Relaxed point defects in NaGa3Ag2Mg2S8 (P2)

Each is one defect in a periodic cell, named by the atoms that it adds and removes. Nearby atoms may have rearranged, and its site needn't be the most stable one. Unless it was free, the lattice is the bulk crystal's, which may come from another functional.

Mg in place of one S atom (Ag8Ga12Mg9Na4S31, charge +3, atomic moments summing to 0.7 μB), loosely relaxed in r2SCAN:
64
Lattice="11.6528 0 -0.0227 5.8264 10.6624 -0.0113 5.7628 0 11.4496" pbc="T T T"
Ga 8.812 2.501 0.021
Ag 8.738 8.135 0.039
Na 5.84 10.496 0.145
S 4.485 3.881 1.167
S 10.136 3.885 1.253
Mg 12.851 9.386 1.261
S 10.32 9.706 1.297
S 1.636 1.559 1.361
S 7.212 6.483 1.352
S 7.628 1.206 1.528
S 15.868 9.224 1.85
Ga 2.98 0.28 2.613
Ag 6.078 2.669 2.803
Mg 8.663 5.141 2.806
Ag 11.561 2.589 2.907
Mg 5.949 7.845 2.896
Ga 14.622 10.622 3.15
Mg 15.184 4.368 3.36
Mg 10.454 8.557 3.412
S 12.95 9.148 3.794
S 7.865 9.236 3.799
S 4.062 1.692 4.145
S 10.271 6.344 4.211
S 16.204 6.39 4.315
S 9.967 1.347 4.448
S 13.054 3.858 4.55
S 7.284 3.984 4.556
Na 17.709 10.363 5.539
Ag 14.555 8.01 5.603
Na 5.749 0.102 5.666
Ga 11.631 5.281 5.689
Ga 8.69 2.652 5.834
Ga 17.45 5.262 5.819
Ga 14.461 2.549 5.879
Ag 8.82 7.742 5.875
S 15.934 3.926 7.022
S 10.139 4.053 6.971
S 12.923 6.553 7.008
S 13.278 1.219 7.247
S 7.338 1.488 7.2
S 18.68 6.561 7.197
S 15.857 9.446 7.244
S 10.025 9.327 7.359
Ga 8.604 0.018 8.487
Ag 11.66 2.679 8.453
Mg 14.406 5.291 8.508
Mg 11.693 8.028 8.52
Mg 8.732 5.361 8.573
Mg 17.267 8.038 8.611
Ga 20.357 10.55 8.673
Ag 17.536 2.797 8.823
S 9.678 1.657 9.704
S 13.151 9.413 9.781
S 15.78 1.251 10.026
S 10.45 6.487 9.985
S 15.872 6.599 9.969
S 18.886 9.312 10.045
S 13.103 3.839 10.204
S 19.056 4.452 10.412
Ga 16.707 4.582 10.576
Na 11.64 0.819 11.008
Ag 20.802 8.178 11.21
Ga 8.629 2.765 11.335
Ga 11.697 5.234 11.415

Mg in place of one S atom (Ag8Ga12Mg9Na4S31, charge -1, atomic moments summing to 0.4 μB), relaxed in r2SCAN:
64
Lattice="11.6528 0 -0.0227 5.8264 10.6624 -0.0113 5.7628 0 11.4496" pbc="T T T"
Ga 8.766 2.594 0.026
Ga 2.864 2.738 0.068
Na 11.799 0.212 0.227
S 10.179 3.942 1.246
S 4.409 4.055 1.21
S 12.783 6.68 1.216
S 7.076 6.533 1.375
S 7.487 1.404 1.464
S 9.974 9.467 1.47
S 15.919 9.378 1.584
S 13.367 1.804 1.77
Mg 14.591 5.597 2.459
Mg 8.654 5.25 2.759
Mg 11.438 8.061 2.76
Mg 17.489 8.091 2.829
Ga 8.721 0.002 2.866
Ga 2.947 0.083 2.868
Ag 5.72 2.59 2.871
Ag 13.056 3.565 3.7
S 13.234 9.176 3.941
S 7.267 9.563 4.047
S 9.859 1.513 4.175
S 10.016 6.67 4.173
S 4.381 1.078 4.334
S 16.167 6.575 4.346
S 7.219 3.988 4.449
Ga 11.316 4.903 5.022
Ga 14.497 2.4 5.418
Mg 14.297 5.195 5.4
Ga 8.619 2.578 5.716
Ag 8.575 8.164 5.675
Na 11.599 0.259 5.752
Ga 5.89 5.308 5.757
Na 11.784 10.294 5.811
Ag 14.454 8.152 5.904
S 9.968 3.989 6.922
S 15.991 4.041 6.903
S 12.948 6.329 7.064
S 18.731 6.599 7.139
S 7.362 1.396 7.187
S 13.471 1.398 7.278
S 10.032 9.234 7.419
S 15.878 9.523 7.412
Ag 11.557 2.629 8.375
Mg 11.68 7.915 8.534
Ga 8.595 0.077 8.638
Ag 17.367 2.627 8.623
Mg 14.489 5.184 8.616
Mg 8.652 5.288 8.556
Mg 17.373 8.047 8.593
Ga 20.373 10.584 8.622
S 18.967 9.326 9.834
S 13.032 9.444 9.812
S 15.758 1.347 10.044
S 9.788 1.544 9.983
S 10.321 6.466 9.976
S 16.017 6.506 9.968
S 13.054 3.887 10.187
S 18.852 4.048 10.197
Na 11.559 0.107 11.35
Ga 11.639 5.269 11.375
Ga 17.291 5.287 11.406
Ag 14.418 7.992 11.359
Ag 20.428 7.952 11.391

Mg in place of one S atom (Ag8Ga12Mg9Na4S31, charge -3, atomic moments summing to 0.4 μB), loosely relaxed in r2SCAN:
64
Lattice="11.6528 0 -0.0227 5.8264 10.6624 -0.0113 5.7628 0 11.4496" pbc="T T T"
Na 11.517 0.307 0.04
Ga 11.847 5.28 0.206
Ga 8.531 2.996 0.483
S 4.431 4.003 1.134
S 13.112 6.846 1.244
S 1.82 1.466 1.444
S 7.09 6.457 1.354
S 10.085 9.21 1.43
S 7.37 1.111 1.492
S 15.976 9.449 1.723
S 11.033 3.969 1.822
Mg 8.842 5.026 2.546
Mg 14.659 5.442 2.506
Ga 8.837 10.583 2.641
Ag 5.818 2.559 2.797
Mg 11.554 7.931 2.831
Mg 5.89 8.024 2.831
Ga 14.459 10.624 2.942
Ag 12.754 3.825 3.657
S 7.325 9.54 3.989
S 4.257 1.122 4.143
S 13.166 9.185 4.121
S 9.792 1.496 4.248
S 9.913 6.669 4.153
S 16.14 6.558 4.312
S 7.199 4.002 4.421
Ga 14.019 2.124 4.952
Ga 11.342 5.201 5.274
Mg 14.177 5.146 5.504
Na 11.512 0.084 5.721
Ga 8.557 2.635 5.728
Ag 8.623 8.251 5.729
Ga 5.831 5.292 5.752
Na 11.648 10.535 5.765
Ag 14.471 8.05 5.907
S 15.928 4.048 6.85
S 9.881 4.089 6.923
S 13.402 1.395 7.102
S 18.692 6.626 7.106
S 7.352 1.434 7.246
S 13.053 6.412 7.293
S 10.065 9.364 7.453
S 15.859 9.411 7.463
Ag 11.555 2.694 8.17
Ga 8.611 0.055 8.635
Ga 14.541 0.107 8.628
Mg 8.63 5.394 8.58
Mg 11.693 8.011 8.581
Ag 17.307 2.61 8.711
Mg 17.343 7.944 8.677
Mg 14.571 5.058 8.759
S 18.966 9.364 9.711
S 9.923 1.498 9.84
S 13.059 9.485 9.892
S 12.829 3.894 10.033
S 10.264 6.605 9.986
S 15.488 1.63 10.07
S 18.958 4.039 10.189
S 16.163 6.323 10.157
Ga 11.603 5.298 11.273
Ag 14.406 7.866 11.291
Ag 20.534 8.299 11.337
Na 17.34 10.638 11.285
Ga 8.74 2.627 11.391

Mg in place of one Ag atom (Ag7Ga12Mg9Na4S32, charge +1), loosely relaxed in r2SCAN:
64
Lattice="11.6528 0 -0.0227 5.8264 10.6624 -0.0113 5.7628 0 11.4496" pbc="T T T"
Na 11.672 0.074 -0.003
Ga 5.823 5.325 0.018
Mg 14.56 8.021 -0.028
S 4.338 4.034 1.243
S 10.18 4.05 1.226
S 13.008 6.591 1.337
S 7.522 1.459 1.433
S 7.12 6.557 1.396
S 1.718 1.472 1.48
S 15.852 9.332 1.543
S 10.092 9.404 1.618
Ga 8.692 0.032 2.833
Ag 11.644 2.674 2.834
Mg 17.459 8.031 2.834
Mg 11.629 8.055 2.849
Ga 2.905 0.026 2.863
Ag 5.817 2.666 2.855
Mg 8.715 5.329 2.854
Mg 14.55 5.284 2.877
S 7.338 9.412 4.056
S 13.208 9.378 4.057
S 9.916 1.445 4.196
S 4.097 1.459 4.253
S 10.338 6.535 4.282
S 16.149 6.534 4.286
S 7.276 4.025 4.471
S 13.097 4.01 4.478
Na 5.784 0.017 5.716
Na 11.617 0.065 5.706
Ga 8.704 2.647 5.692
Ga 14.542 2.65 5.72
Ga 5.794 5.314 5.724
Ga 11.62 5.319 5.711
Ag 8.704 8.018 5.676
Ag 14.566 8.019 5.73
S 10.139 4.011 6.941
S 15.959 4.029 6.951
S 12.899 6.546 7.128
S 18.746 6.541 7.105
S 7.491 1.447 7.169
S 13.329 1.439 7.207
S 10.027 9.375 7.361
S 15.9 9.412 7.362
Mg 8.682 5.283 8.539
Ga 8.68 0.026 8.576
Ga 14.547 0.033 8.582
Ag 5.793 2.668 8.569
Ag 11.618 2.675 8.571
Mg 14.511 5.328 8.56
Mg 17.432 8.029 8.559
Mg 11.607 8.054 8.571
S 19.036 9.334 9.85
S 13.144 9.406 9.798
S 9.871 1.484 9.942
S 15.719 1.473 9.967
S 16.118 6.546 10.014
S 10.228 6.586 10.076
S 18.897 4.032 10.179
S 13.053 4.051 10.197
Na 11.551 0.074 11.409
Ga 8.679 2.668 11.443
Ga 14.503 2.695 11.431
Ga 17.412 5.319 11.404
Ag 14.514 8.033 11.426

Ga in place of one S atom (Ag8Ga13Mg8Na4S31, charge +1), relaxed in r2SCAN:
64
Lattice="11.6528 0 -0.0227 5.8264 10.6624 -0.0113 5.7628 0 11.4496" pbc="T T T"
Na 11.755 0.211 0.126
Ga 2.958 2.854 0.056
S 10.234 3.984 1.194
S 4.462 4.213 1.202
S 7.541 1.429 1.421
S 7.199 6.596 1.389
S 12.942 6.608 1.35
S 15.995 9.419 1.64
S 9.977 9.46 1.708
Ga 2.11 1.695 2.082
Ag 5.869 2.741 2.763
Mg 8.713 5.282 2.819
Mg 14.575 5.411 2.767
Mg 11.599 8.045 2.833
Ga 14.536 10.651 2.814
Mg 17.407 7.918 2.873
Ag 11.497 2.799 3.002
Ga 8.338 10.196 3.035
S 3.84 1.612 3.921
S 13.148 9.408 4.048
S 9.889 1.398 4.268
S 10.319 6.496 4.262
S 16.09 6.505 4.345
S 13.113 4.056 4.393
S 7.294 8.926 4.437
S 7.279 4.002 4.47
Na 5.691 0.272 5.477
Ga 8.7 2.651 5.744
Ga 14.524 2.697 5.675
Ga 5.8 5.292 5.719
Ga 11.603 5.333 5.707
Ag 14.532 8.102 5.721
Na 17.427 10.653 5.72
Ag 8.921 7.752 6.043
S 10.165 3.999 6.948
S 15.983 3.97 6.927
S 13.353 1.438 7.126
S 12.934 6.531 7.091
S 7.462 1.427 7.163
S 18.708 6.456 7.182
S 10.172 9.511 7.271
S 15.854 9.417 7.41
Ga 14.574 0.017 8.539
Mg 14.549 5.305 8.526
Mg 11.681 8.132 8.534
Ga 8.682 0.083 8.626
Ag 11.659 2.644 8.571
Ag 5.829 2.656 8.617
Mg 8.764 5.329 8.585
Mg 17.445 8.057 8.571
S 19.031 9.41 9.76
S 13.141 9.497 9.874
S 15.764 1.43 9.956
S 9.86 1.561 9.995
S 10.371 6.607 9.969
S 16.107 6.552 10.003
S 13.131 4.031 10.167
S 18.922 4.089 10.161
Na 11.53 0.024 11.41
Ga 14.526 2.634 11.396
Ga 11.705 5.424 11.373
Ga 17.44 5.362 11.391
Ag 14.59 8.075 11.393
Ag 20.432 8.061 11.405

Ga in place of one S atom (Ag8Ga13Mg8Na4S31, charge +3), loosely relaxed in r2SCAN:
64
Lattice="11.6528 0 -0.0227 5.8264 10.6624 -0.0113 5.7628 0 11.4496" pbc="T T T"
Na 11.678 10.513 0.071
Na 11.831 0.324 0.18
S 10.221 3.957 1.161
S 4.319 4.06 1.238
S 12.974 6.576 1.28
S 7.539 1.42 1.398
S 7.146 6.497 1.406
S 15.983 9.447 1.533
S 9.909 9.275 1.684
Ga 13.902 2.021 2.299
Ag 5.855 2.624 2.76
Mg 8.706 5.191 2.804
Mg 14.547 5.497 2.797
Mg 11.648 7.949 2.782
Mg 17.402 7.971 2.757
Ga 14.55 10.638 2.761
Ag 11.468 2.816 2.992
Ga 8.978 9.906 3.526
S 3.844 1.457 4.05
S 13.109 9.421 3.968
S 9.894 1.38 4.235
S 10.283 6.484 4.235
S 18.676 9.423 4.223
S 16.138 6.554 4.28
S 7.234 3.938 4.44
S 13.155 4.045 4.388
Ag 14.454 8.041 5.586
Ag 8.72 8.099 5.594
Na 5.874 0.214 5.659
Ga 8.696 2.628 5.7
Ga 5.821 5.324 5.661
Ga 11.557 5.342 5.72
Ga 14.493 2.723 5.783
Na 11.446 0.163 5.988
S 10.153 3.969 6.925
S 15.986 4.039 6.906
S 7.131 6.564 7.036
S 12.895 6.541 7.068
S 7.536 1.481 7.249
S 13.347 1.489 7.223
S 10.102 9.447 7.216
S 15.748 9.264 7.379
Ag 17.345 2.602 8.491
Mg 14.505 5.33 8.524
Mg 8.715 5.357 8.473
Mg 17.449 8.014 8.507
Mg 11.599 8.081 8.547
Ga 20.399 10.649 8.529
Ag 11.549 2.641 8.632
Ga 14.458 10.613 8.585
S 18.994 9.384 9.709
S 13.045 9.476 9.887
S 15.776 1.371 9.961
S 10.308 6.508 9.988
S 16.13 6.521 9.975
S 9.911 1.336 10.06
S 18.866 4.027 10.064
S 13.093 3.997 10.156
Ga 8.864 2.942 11.126
Ag 14.43 7.912 11.28
Ag 20.423 8.082 11.336
Ga 14.512 2.597 11.354
Ga 17.416 5.331 11.391
Ga 11.671 5.352 11.37

Ga in place of one S atom (Ag8Ga13Mg8Na4S31, charge -1), relaxed in r2SCAN:
64
Lattice="11.6528 0 -0.0227 5.8264 10.6624 -0.0113 5.7628 0 11.4496" pbc="T T T"
Na 5.751 0.118 -0.012
Ga 11.681 5.289 0.037
Ga 2.963 2.447 0.111
Ga 8.745 2.774 0.062
Ag 14.619 8.051 0.072
Na 11.797 0.419 0.197
S 4.464 4.038 1.104
S 7.043 6.617 1.217
S 10.062 4.217 1.342
S 13.104 6.402 1.436
S 7.54 1.478 1.479
S 10.331 9.053 1.569
S 15.988 9.519 1.642
Ga 1.976 1.542 2.219
Ga 8.406 9.855 2.388
Ag 11.566 2.717 2.782
Ag 5.945 2.87 2.846
Mg 14.539 4.91 2.839
Mg 17.237 7.81 2.755
Ga 8.755 0.097 2.901
Mg 11.886 7.88 2.934
Mg 8.624 5.819 2.972
S 3.806 1.862 3.883
S 7.528 8.507 4.005
S 13.215 9.473 4.115
S 9.948 1.499 4.309
S 15.989 6.379 4.279
S 7.336 4.181 4.49
S 10.431 6.655 4.467
S 12.939 4.093 4.635
Na 17.679 10.451 5.322
Na 5.537 0.287 5.352
Ga 8.711 2.726 5.735
Ga 14.469 2.757 5.689
Ga 17.403 5.326 5.716
Ag 14.558 8.042 5.742
Ga 11.611 5.407 5.912
Ag 8.86 7.915 6.173
S 15.96 3.995 6.978
S 13.338 1.332 7.054
S 7.418 1.43 7.064
S 10.082 4.078 7.06
S 18.66 6.523 7.2
S 12.962 6.64 7.268
S 15.957 9.476 7.276
S 10.181 9.616 7.367
Ag 11.739 2.641 8.429
Ga 8.727 0.107 8.491
Ga 14.541 0.096 8.627
Ag 5.856 2.655 8.607
Mg 14.582 5.338 8.602
Mg 17.419 8.121 8.612
Mg 11.64 8.194 8.646
Mg 8.598 5.284 8.684
S 9.937 1.539 9.8
S 19.026 9.432 9.83
S 10.255 6.615 9.947
S 13.155 9.628 9.85
S 15.715 1.548 10.021
S 16.168 6.546 10.041
S 13.101 4.022 10.125
S 18.882 3.959 10.264
Ga 11.577 5.341 11.285
Ag 14.499 8.101 11.316

Ga in place of one S atom (Ag8Ga13Mg8Na4S31, charge -3), loosely relaxed in r2SCAN:
64
Lattice="11.6528 0 -0.0227 5.8264 10.6624 -0.0113 5.7628 0 11.4496" pbc="T T T"
Na 5.644 0.155 0.043
Ag 14.523 8.07 -0.02
Na 11.651 0.419 0.119
Ga 2.862 2.569 0.105
S 9.938 4.266 1.128
S 4.534 3.991 1.171
S 7.094 6.656 1.335
S 7.499 1.503 1.422
S 12.992 6.462 1.35
S 15.949 9.467 1.551
S 10.146 9.251 1.654
Ga 13.349 1.661 2.029
Ag 11.066 2.42 2.35
Mg 14.695 5.195 2.68
Ga 8.721 0.069 2.801
Mg 17.44 8.083 2.831
Mg 8.661 5.561 2.928
Mg 11.662 7.882 2.852
Ag 5.701 2.535 2.955
Ga 8.799 10.532 2.979
S 13.588 3.355 3.784
S 13.299 9.269 3.925
S 16.084 6.565 4.236
S 7.477 9.075 4.202
S 9.761 1.513 4.299
S 10.436 6.41 4.304
S 7.182 4.098 4.433
S 4.509 0.985 4.511
Na 11.693 0.086 5.475
Ga 14.794 2.451 5.504
Ga 17.388 5.373 5.674
Ga 8.528 2.722 5.79
Ga 11.998 4.972 5.776
Ag 8.956 7.776 5.831
Ag 14.6 8.081 5.791
Na 11.877 10.044 5.947
S 15.903 4.048 6.857
S 13.399 1.433 7.045
S 9.833 4.068 7.037
S 18.629 6.607 7.124
S 7.316 1.379 7.164
S 12.992 6.854 7.33
S 15.918 9.614 7.316
S 9.983 9.298 7.568
Ag 11.62 2.736 8.26
Ag 17.372 2.746 8.524
Mg 14.502 5.426 8.5
Mg 17.372 8.164 8.541
Ga 14.44 0.06 8.587
Ga 8.7 0.19 8.599
Mg 8.568 5.373 8.62
Mg 11.666 8.15 8.841
S 15.64 1.533 9.934
S 9.92 1.633 9.864
S 18.874 9.497 9.852
S 16.114 6.608 9.964
S 13.154 9.694 9.961
S 18.829 4.044 10.149
S 13.024 4.069 10.055
S 10.245 6.565 10.062
Ga 14.409 2.764 11.373
Ga 17.399 5.334 11.369
Ga 11.619 5.352 11.4
Ag 14.518 8.089 11.356

Ga in place of one S atom (Ag8Ga13Mg8Na4S31, charge +2, atomic moments summing to 0.6 μB), loosely relaxed in r2SCAN:
64
Lattice="11.6528 0 -0.0227 5.8264 10.6624 -0.0113 5.7628 0 11.4496" pbc="T T T"
Na 11.641 10.542 0.028
Na 11.724 0.273 0.133
S 10.223 3.951 1.181
S 4.393 4.113 1.212
S 12.977 6.561 1.294
S 7.528 1.414 1.39
S 7.169 6.521 1.394
S 15.947 9.42 1.574
S 9.905 9.292 1.695
Ga 13.686 1.76 2.151
Ag 5.863 2.691 2.731
Mg 8.714 5.209 2.803
Mg 14.582 5.436 2.771
Mg 5.757 7.951 2.789
Mg 11.652 7.951 2.776
Ga 14.52 10.644 2.784
Ag 11.492 2.728 2.993
Ga 8.959 9.929 3.539
S 3.8 1.499 3.933
S 13.072 9.437 3.997
S 10.288 6.5 4.239
S 9.848 1.391 4.255
S 16.13 6.55 4.291
S 18.692 9.354 4.271
S 7.238 3.96 4.447
S 13.113 4.084 4.39
Na 5.812 0.318 5.61
Ag 14.451 8.063 5.592
Ga 8.683 2.655 5.728
Ga 14.478 2.73 5.699
Ga 5.818 5.329 5.679
Ga 11.578 5.354 5.717
Ag 8.75 8.067 5.651
Na 11.435 0.165 5.966
S 10.152 4 6.93
S 15.986 4.007 6.883
S 7.147 6.53 7.078
S 12.908 6.555 7.081
S 7.523 1.466 7.241
S 13.356 1.488 7.164
S 10.13 9.487 7.213
S 15.762 9.266 7.388
Ga 14.571 0.014 8.518
Ag 17.411 2.667 8.542
Mg 14.528 5.323 8.513
Mg 17.464 8.013 8.513
Mg 11.632 8.118 8.539
Ag 11.609 2.676 8.578
Mg 8.723 5.308 8.562
Ga 14.509 10.654 8.608
S 19.009 9.402 9.7
S 15.752 1.421 9.93
S 13.082 9.499 9.896
S 9.96 1.396 9.984
S 16.156 6.504 9.977
S 10.335 6.56 9.968
S 18.929 3.99 10.144
S 13.108 4.029 10.155
Ag 14.463 7.911 11.267
Ag 20.407 8.065 11.338
Ga 14.505 2.623 11.365
Ga 8.786 2.706 11.391
Ga 17.452 5.285 11.381
Ga 11.652 5.365 11.373

Ga in place of one Na atom (Ag8Ga13Mg8Na3S32, charge +2), relaxed in r2SCAN:
64
Lattice="11.6528 0 -0.0227 5.8264 10.6624 -0.0113 5.7628 0 11.4496" pbc="T T T"
Na 5.822 0.063 -0.012
Ga 8.822 2.718 0.041
Ga 5.822 5.219 -0.011
Ga 11.649 5.372 -0.021
Ag 8.69 7.983 0.001
S 4.28 3.957 1.245
S 1.483 1.355 1.307
S 10.218 4.067 1.272
S 7.58 1.473 1.437
S 7.103 6.466 1.387
S 12.989 6.571 1.358
S 16.138 9.557 1.388
S 10.024 9.406 1.607
Ga 8.828 0.13 2.794
Mg 5.843 8.001 2.812
Mg 11.645 8.052 2.786
Ag 5.835 2.648 2.853
Ag 11.665 2.693 2.884
Mg 8.732 5.333 2.885
Mg 14.525 5.31 2.853
Ga 8.628 10.592 2.871
S 13.379 9.331 3.871
S 3.991 1.462 4.132
S 7.254 9.401 4.133
S 9.994 1.432 4.282
S 10.352 6.574 4.294
S 16.144 6.551 4.251
S 7.277 4.011 4.468
S 13.093 4.024 4.492
Na 11.663 10.642 5.47
Ga 14.535 2.642 5.699
Ga 8.708 2.658 5.708
Ga 5.796 5.337 5.698
Ga 11.61 5.337 5.729
Ag 8.715 8.019 5.709
Ag 14.549 8.011 5.695
Na 17.393 10.651 5.925
S 15.963 4.027 6.913
S 10.127 4.013 6.959
S 7.42 1.42 7.125
S 12.914 6.562 7.142
S 18.708 6.581 7.099
S 13.422 1.462 7.285
S 10.153 9.4 7.291
S 15.685 9.328 7.523
Ag 5.772 2.698 8.524
Mg 8.66 5.329 8.537
Mg 14.521 5.307 8.543
Ga 20.433 10.593 8.531
Ga 8.583 0.126 8.623
Ag 11.581 2.644 8.562
Mg 11.562 7.999 8.613
Mg 17.417 8.048 8.613
S 19.035 9.406 9.792
S 9.829 1.471 9.98
S 10.301 6.454 10.027
S 16.073 6.557 10.034
S 12.924 9.557 10.01
S 15.921 1.368 10.1
S 18.84 4.061 10.139
S 13.121 3.952 10.182
Ga 17.407 0.111 11.417
Ga 8.593 2.714 11.382
Ag 20.395 7.987 11.391

Ga in place of one Na atom (Ag8Ga13Mg8Na3S32, charge +1, atomic moments summing to 0.7 μB), loosely relaxed in r2SCAN:
64
Lattice="11.6528 0 -0.0227 5.8264 10.6624 -0.0113 5.7628 0 11.4496" pbc="T T T"
Ga 11.629 0.039 -0.009
Ga 8.795 2.701 0.001
Ga 5.822 5.28 -0.003
Ga 11.645 5.343 -0.023
Ag 8.734 7.997 -0.006
S 4.299 3.994 1.24
S 1.585 1.376 1.35
S 10.197 4.044 1.252
S 7.577 1.46 1.44
S 7.125 6.511 1.398
S 12.956 6.557 1.366
S 16.019 9.458 1.494
S 10.05 9.41 1.622
Ga 8.774 0.076 2.832
Ag 5.84 2.664 2.832
Mg 14.524 5.315 2.839
Mg 5.831 8.013 2.834
Mg 11.635 8.048 2.808
Ag 11.686 2.681 2.856
Mg 8.732 5.325 2.866
Ga 8.673 10.644 2.87
S 13.29 9.346 3.964
S 7.299 9.408 4.107
S 4.038 1.482 4.182
S 9.976 1.439 4.258
S 16.148 6.538 4.251
S 10.343 6.554 4.297
S 7.279 4.02 4.467
S 13.088 4.033 4.48
Na 11.629 10.658 5.562
Ga 8.714 2.659 5.698
Ga 14.532 2.665 5.7
Ga 5.791 5.327 5.706
Ga 11.612 5.33 5.728
Ag 8.724 8.011 5.702
Ag 14.561 7.999 5.689
Na 17.414 10.646 5.846
S 15.96 4.03 6.93
S 10.124 4.018 6.955
S 7.452 1.434 7.138
S 12.912 6.55 7.141
S 18.718 6.563 7.097
S 13.369 1.469 7.224
S 10.102 9.4 7.318
S 15.758 9.34 7.455
Ag 5.768 2.686 8.537
Mg 8.663 5.323 8.549
Ga 20.385 10.645 8.529
Ga 8.628 0.091 8.597
Ag 11.596 2.667 8.574
Mg 14.516 5.306 8.56
Mg 11.575 8.018 8.595
Mg 17.424 8.043 8.598
S 19.01 9.41 9.781
S 13.009 9.503 9.922
S 15.837 1.39 10.046
S 9.846 1.474 9.969
S 10.289 6.49 10.013
S 16.092 6.547 10.026
S 13.099 3.991 10.193
S 18.862 4.046 10.153
Na 11.582 0.061 11.436
Ga 8.626 2.704 11.415
Ag 20.365 7.973 11.382

Ga in place of one Ag atom (Ag7Ga13Mg8Na4S32, charge +2), loosely relaxed in r2SCAN:
64
Lattice="11.6528 0 -0.0227 5.8264 10.6624 -0.0113 5.7628 0 11.4496" pbc="T T T"
Na 11.683 0.067 0.007
Ga 14.565 7.995 -0.028
Ga 5.814 5.323 0.075
S 10.205 4.08 1.222
S 4.33 4.024 1.262
S 13.084 6.662 1.252
S 7.503 1.476 1.409
S 7.132 6.569 1.398
S 15.769 9.245 1.444
S 1.712 1.482 1.48
S 10.09 9.413 1.615
Ga 8.631 0.052 2.816
Ag 11.649 2.691 2.835
Mg 17.437 7.989 2.825
Mg 11.639 8.091 2.838
Ga 2.892 0.031 2.854
Ag 5.801 2.652 2.882
Mg 8.728 5.344 2.863
Mg 14.573 5.275 2.901
S 7.28 9.431 4.011
S 13.248 9.347 4.064
S 9.915 1.428 4.155
S 4.089 1.431 4.27
S 10.372 6.549 4.26
S 16.135 6.542 4.309
S 7.281 4.023 4.46
S 13.101 4.008 4.489
Ag 8.675 8.028 5.594
Na 11.614 0.082 5.707
Ga 8.702 2.632 5.674
Ga 14.544 2.631 5.738
Ga 5.793 5.3 5.722
Ga 11.621 5.324 5.711
Na 11.611 10.636 5.706
Ag 14.593 8.03 5.811
S 10.136 4.009 6.93
S 15.956 4.025 6.96
S 18.759 6.547 7.081
S 7.501 1.421 7.152
S 13.33 1.417 7.248
S 12.868 6.559 7.152
S 9.986 9.34 7.353
S 15.957 9.431 7.409
Ag 5.807 2.653 8.542
Mg 8.658 5.272 8.516
Ga 8.693 0.033 8.585
Ga 14.61 0.052 8.6
Ag 11.616 2.69 8.57
Mg 14.498 5.338 8.55
Mg 17.452 7.984 8.567
Mg 11.596 8.087 8.582
S 13.145 9.416 9.799
S 9.879 1.495 9.943
S 15.739 1.489 9.993
S 16.106 6.556 10.01
S 19.118 9.242 9.952
S 18.9 4.023 10.162
S 13.027 4.082 10.204
S 10.151 6.65 10.159
Ga 17.417 5.318 11.349
Na 11.544 0.065 11.398
Ga 8.678 2.661 11.442
Ga 14.503 2.734 11.43
Ag 14.515 8.052 11.424

Ga in place of one Ag atom (Ag7Ga13Mg8Na4S32, charge +1, atomic moments summing to 0.7 μB), relaxed in r2SCAN:
64
Lattice="11.6528 0 -0.0227 5.8264 10.6624 -0.0113 5.7628 0 11.4496" pbc="T T T"
Na 11.693 0.072 -0.005
Ga 5.848 5.315 0.02
Ga 14.522 8.003 -0.024
S 4.35 4.033 1.242
S 10.166 4.027 1.227
S 7.505 1.437 1.422
S 12.943 6.525 1.412
S 7.136 6.558 1.398
S 1.72 1.485 1.479
S 15.841 9.34 1.517
S 10.092 9.41 1.634
Ga 8.674 0.038 2.838
Ag 11.642 2.681 2.837
Mg 17.452 8.017 2.82
Ga 2.902 0.041 2.862
Ag 5.816 2.653 2.853
Mg 8.72 5.323 2.855
Mg 14.56 5.267 2.888
Mg 11.614 8.056 2.875
S 7.304 9.439 4.033
S 13.232 9.352 4.064
S 9.91 1.447 4.194
S 4.1 1.455 4.261
S 10.316 6.544 4.3
S 16.151 6.537 4.29
S 7.271 4.023 4.466
S 13.092 4.012 4.48
Ag 8.666 8.051 5.642
Na 11.613 0.081 5.711
Ga 8.695 2.648 5.689
Ga 14.545 2.662 5.718
Ga 5.801 5.319 5.727
Ga 11.614 5.325 5.709
Na 11.611 10.647 5.692
Ag 14.592 8.021 5.775
S 10.131 4.011 6.936
S 15.967 4.037 6.953
S 12.901 6.545 7.127
S 18.754 6.55 7.104
S 7.486 1.428 7.154
S 13.329 1.457 7.201
S 10.017 9.364 7.351
S 15.927 9.423 7.382
Mg 8.684 5.289 8.546
Ga 8.685 0.035 8.574
Ga 14.568 0.063 8.556
Ag 5.802 2.663 8.554
Ag 11.614 2.693 8.567
Mg 14.514 5.329 8.561
Mg 17.448 8.021 8.574
Mg 11.618 8.067 8.56
S 13.157 9.409 9.793
S 19.054 9.378 9.847
S 9.866 1.501 9.934
S 15.742 1.464 9.967
S 16.121 6.547 10.021
S 10.281 6.57 10.056
S 13.067 4.038 10.194
S 18.892 4.031 10.176
Na 11.52 0.072 11.397
Ga 8.68 2.681 11.442
Ga 14.504 2.669 11.425
Ga 17.394 5.296 11.41
Ag 14.525 8.046 11.429
